Relaxed structures: In0.75Ga0.25P/In0.625Ga0.375As on InP(110)

Each layer is strained to the substrate's lattice, and an alloy is one quasirandom cell.

A superlattice of the two layers (As32Ga20In44P32), relaxed in r2SCAN:
128
Lattice="8.3226 0 0 0 11.77 0 0 0 32.9661" pbc="T T T"
P 2.08 10.154 0.938
P 6.238 10.153 0.905
P 2.087 4.429 1.014
P 6.229 4.419 1.033
In 4.16 5.889 0.995
In 8.317 5.892 1.015
In 4.161 11.654 1.02
In 8.318 11.653 0.998
P 0 1.446 3.025
In 6.219 8.754 3.044
P 4.149 1.361 3.135
In 2.093 2.921 3.061
In 6.219 2.925 3.099
P 4.158 7.26 3.136
In 2.097 8.753 3.086
P 8.319 7.294 3.152
P 2.079 4.565 5.034
P 6.137 10.372 5.012
P 6.239 4.601 5.066
Ga 0.021 5.9 5.069
Ga 4.138 5.889 5.071
P 2.18 10.286 5.137
In 0.016 11.704 5.061
Ga 4.144 11.717 5.066
P 4.161 1.393 6.957
In 2.1 2.927 6.997
In 6.222 2.933 7.007
P 4.064 7.34 6.978
P 0.102 7.372 6.956
Ga 2.105 8.768 6.999
In 6.226 8.76 6.985
P 8.322 1.483 7.055
P 2.085 10.139 8.972
P 2.093 4.371 9.077
P 6.234 4.402 9.072
In 0.021 5.867 9.055
In 4.145 5.865 9.08
P 6.246 10.225 9.066
In 0.022 11.69 9.063
In 4.146 11.688 9.058
P 0.01 1.439 11.119
In 2.101 8.76 11.135
In 6.226 8.765 11.149
P 4.151 1.358 11.199
In 2.099 2.913 11.15
In 6.226 2.922 11.151
P 0.002 7.291 11.187
P 4.164 7.262 11.22
P 2.084 4.583 13.091
P 6.246 4.61 13.105
Ga 0.024 5.903 13.112
P 6.14 10.36 13.131
Ga 4.151 11.704 13.127
Ga 4.145 5.886 13.161
P 2.193 10.271 13.203
In 0.022 11.695 13.16
P 4.162 1.413 14.992
In 2.119 2.953 15.049
In 6.207 2.956 15.045
P 0.106 7.38 14.991
Ga 2.128 8.723 15.043
P 0.002 1.539 15.115
P 4.07 7.27 15.132
In 6.212 8.722 15.078
In 0.028 0.018 17.138
In 4.143 0.011 17.131
In 0.024 5.942 17.122
Ga 4.138 5.93 17.135
As 2.083 10.164 17.055
As 2.19 4.46 17.183
As 6.135 4.506 17.151
As 6.249 10.256 17.198
As 0.005 1.499 19.296
In 6.202 3.027 19.324
As 4.159 7.211 19.261
In 2.117 8.82 19.307
As 4.157 1.374 19.404
In 2.12 3.022 19.367
As 0.001 7.315 19.366
In 6.204 8.815 19.366
As 2.08 4.647 21.422
As 6.241 4.638 21.402
Ga 4.162 5.979 21.405
Ga 8.321 5.991 21.414
Ga 4.159 11.739 21.437
In 8.322 11.749 21.425
As 2.183 10.287 21.486
As 6.137 10.291 21.524
As 4.159 1.429 23.395
As 8.32 7.482 23.388
As 8.322 1.552 23.492
In 2.119 3.038 23.469
In 6.2 3.037 23.46
As 4.161 7.378 23.482
Ga 2.115 8.807 23.461
Ga 6.206 8.807 23.481
As 2.078 10.176 25.506
As 6.242 10.179 25.517
As 2.189 4.522 25.604
As 6.131 4.52 25.599
Ga 4.16 5.958 25.55
In 8.321 5.968 25.565
In 4.159 11.746 25.58
In 0 11.751 25.559
As 8.321 1.509 27.684
As 4.16 7.211 27.676
In 2.116 8.81 27.747
In 6.203 8.809 27.748
As 4.16 1.374 27.829
In 2.122 3.029 27.762
In 6.197 3.03 27.762
As 8.321 7.315 27.819
As 2.08 4.629 29.848
Ga 4.16 5.98 29.808
In 8.322 11.76 29.806
As 6.24 4.629 29.853
Ga -0.001 5.988 29.863
As 2.175 10.301 29.909
As 6.144 10.303 29.901
Ga 4.159 11.747 29.865
As 4.159 1.411 31.842
As 4.161 7.449 31.813
As 8.321 7.477 31.839
As 8.321 1.492 31.913
In 2.099 3.009 31.898
In 6.219 3.009 31.908
Ga 6.223 8.848 31.888
Ga 2.097 8.851 31.906
